Relaxed structures: Ru(0001) on Pb-ended PbTiO3(100) (tetragonal perovskite structure)

The metal film is strained to fit the substrate, and the learned potential PET-MAD placed it. DFT then relaxed the substrate's upper half and the film's two nearest planes, with the rest of the film rigid.

The substrate's slab alone (36 O, 12 Pb and 12 Ti atoms), relaxed in r2SCAN+rVV10:
60
Lattice="3.8744 4.215 0 -7.7487 8.43 0 0 0 29.4263" pbc="T T F"
O 0 1.622 5.5
O -3.875 5.837 5.5
O 0 5.837 5.5
O -3.875 10.052 5.5
O -1.938 3.693 5.649
O 1.937 3.693 5.649
O -5.812 7.908 5.649
O -1.938 7.908 5.649
Ti -1.937 6.157 5.698
Ti 1.937 6.157 5.698
Ti -5.812 10.372 5.698
Ti -1.937 10.372 5.698
Pb 0 4.158 7.38
Pb -3.874 8.373 7.38
Pb 0 8.373 7.38
Pb -3.874 12.588 7.38
O -1.937 5.849 7.504
O 1.937 5.849 7.504
O -5.812 10.064 7.504
O -1.938 10.064 7.504
O 0 1.606 9.474
O -1.937 3.73 9.474
O 1.937 3.73 9.474
O -3.874 5.821 9.474
O 0 5.821 9.474
Ti -1.937 6.181 9.474
Ti 1.937 6.181 9.474
O -5.812 7.945 9.474
O -1.937 7.945 9.474
O -3.874 10.036 9.474
Ti -5.812 10.396 9.474
Ti -1.937 10.396 9.474
Pb -0.002 0.02 11.331
Pb -3.875 4.234 11.331
Pb -0.001 4.248 11.358
O -1.94 5.825 11.384
O 1.941 5.825 11.384
Pb -3.876 8.463 11.359
O -5.815 10.04 11.385
O -1.933 10.038 11.384
O 0.001 1.46 13.309
O -3.874 5.678 13.307
O -1.767 3.755 13.387
O 1.778 3.755 13.388
O 0 5.931 13.373
Ti -1.958 6.196 13.383
Ti 1.955 6.195 13.387
O -5.647 7.966 13.388
O -2.095 7.971 13.387
O -3.875 10.141 13.373
Ti -5.832 10.412 13.383
Ti -1.92 10.407 13.386
Pb -0.004 0.193 15.236
Pb -3.887 4.411 15.239
Pb -0.017 4.411 15.175
O -1.995 5.806 15.216
O 1.997 5.812 15.217
Pb -3.894 8.62 15.174
O -5.866 10.018 15.216
O -1.875 10.028 15.215

The substrate's slab alone (36 O, 12 Pb and 12 Ti atoms), relaxed in r2SCAN+rVV10:
60
Lattice="3.8744 4.215 0 -7.7487 8.43 0 0 0 29.4263" pbc="T T F"
O 0 1.622 5.5
O -3.875 5.837 5.5
O 0 5.837 5.5
O -3.875 10.052 5.5
O -1.938 3.693 5.649
O 1.937 3.693 5.649
O -5.812 7.908 5.649
O -1.938 7.908 5.649
Ti -1.937 6.157 5.698
Ti 1.937 6.157 5.698
Ti -5.812 10.372 5.698
Ti -1.937 10.372 5.698
Pb 0 4.158 7.38
Pb -3.874 8.373 7.38
Pb 0 8.373 7.38
Pb -3.874 12.588 7.38
O -1.937 5.849 7.504
O 1.937 5.849 7.504
O -5.812 10.064 7.504
O -1.938 10.064 7.504
O 0 1.606 9.474
O -1.937 3.73 9.474
O 1.937 3.73 9.474
O -3.874 5.821 9.474
O 0 5.821 9.474
Ti -1.937 6.181 9.474
Ti 1.937 6.181 9.474
O -5.812 7.945 9.474
O -1.937 7.945 9.474
O -3.874 10.036 9.474
Ti -5.812 10.396 9.474
Ti -1.937 10.396 9.474
Pb 0 0.032 11.336
Pb -3.875 4.247 11.336
Pb 0 4.247 11.336
Pb -3.875 8.462 11.336
O -1.937 5.822 11.375
O 1.937 5.822 11.375
O -5.812 10.037 11.375
O -1.937 10.037 11.375
O 0 1.581 13.326
O -3.874 5.796 13.326
O 0 5.796 13.326
O -3.874 10.011 13.326
O -1.937 3.755 13.375
O 1.938 3.755 13.375
Ti -1.937 6.193 13.375
Ti 1.937 6.193 13.375
O -5.811 7.97 13.375
O -1.937 7.97 13.375
Ti -5.811 10.408 13.375
Ti -1.937 10.408 13.375
Pb 0 0.195 15.19
Pb -3.875 4.41 15.19
Pb 0 4.41 15.19
O -1.937 5.805 15.208
O 1.938 5.805 15.208
Pb -3.875 8.625 15.19
O -5.811 10.02 15.208
O -1.937 10.02 15.208

The strained film alone (40 Ru atoms), relaxed in r2SCAN+rVV10:
40
Lattice="3.8744 4.215 0 -7.7487 8.43 0 0 0 29.4263" pbc="T T F"
Ru 0.911 2.925 17.604
Ru -1.801 3.347 17.604
Ru 2.848 5.033 17.604
Ru 0.136 5.454 17.604
Ru -2.576 5.876 17.604
Ru -5.288 6.297 17.604
Ru -0.639 7.983 17.604
Ru -3.351 8.405 17.604
Ru -6.063 8.826 17.604
Ru -4.126 10.934 17.604
Ru 0.481 1.385 19.627
Ru 2.419 3.493 19.627
Ru -0.293 3.914 19.627
Ru -3.005 4.336 19.627
Ru 1.644 6.022 19.627
Ru -1.068 6.443 19.627
Ru -3.78 6.865 19.627
Ru -6.492 7.286 19.627
Ru -1.843 8.972 19.627
Ru -4.555 9.394 19.627
Ru 0.913 2.918 21.724
Ru -1.8 3.339 21.724
Ru 2.85 5.025 21.724
Ru 0.138 5.447 21.724
Ru -2.574 5.868 21.724
Ru -5.286 6.29 21.724
Ru -0.637 7.976 21.724
Ru -3.349 8.397 21.724
Ru -6.061 8.819 21.724
Ru -4.124 10.926 21.724
Ru 0.525 1.372 23.852
Ru 2.462 3.48 23.852
Ru -0.25 3.901 23.852
Ru -2.962 4.323 23.852
Ru 1.687 6.009 23.852
Ru -1.025 6.43 23.852
Ru -3.737 6.852 23.852
Ru -6.449 7.273 23.852
Ru -1.8 8.959 23.852
Ru -4.512 9.381 23.852
